Relaxed crystal structures

Nb5Co (Cmmm), relaxed in r2SCAN:
{"group": "Cmmm", "cell": {"a": 4.572, "b": 13.45, "c": 3.25}, "sites": [["Nb", "2a", 0, 0, 0], ["Nb", "4i", 0, 0.3401, 0], ["Nb", "4j", 0, 0.1635, 0.5], ["Co", "2c", 0.5, 0, 0.5]]}

Nb3Ru (Fm-3m), relaxed in r2SCAN:
{"group": "Fm-3m", "cell": {"a": 6.432}, "sites": [["Ru", "4a", 0, 0, 0], ["Nb", "4b", 0.5, 0.5, 0.5], ["Nb", "8c", 0.25, 0.25, 0.25]]}

Nb3Ru (Fm-3m), relaxed in BEEF-vdW:
{"group": "Fm-3m", "cell": {"a": 6.467}, "sites": [["Ru", "4a", 0, 0, 0], ["Nb", "4b", 0.5, 0.5, 0.5], ["Nb", "8c", 0.25, 0.25, 0.25]]}

Nb3Re (Fm-3m), relaxed in r2SCAN:
{"group": "Fm-3m", "cell": {"a": 6.468}, "sites": [["Re", "4a", 0, 0, 0], ["Nb", "4b", 0.5, 0.5, 0.5], ["Nb", "8c", 0.25, 0.25, 0.25]]}

Nb2Re (P-3m1), relaxed in r2SCAN:
{"group": "P-3m1", "cell": {"a": 4.527, "c": 2.812}, "sites": [["Re", "1a", 0, 0, 0], ["Nb", "2d", "1/3", "2/3", 0.3293]]}
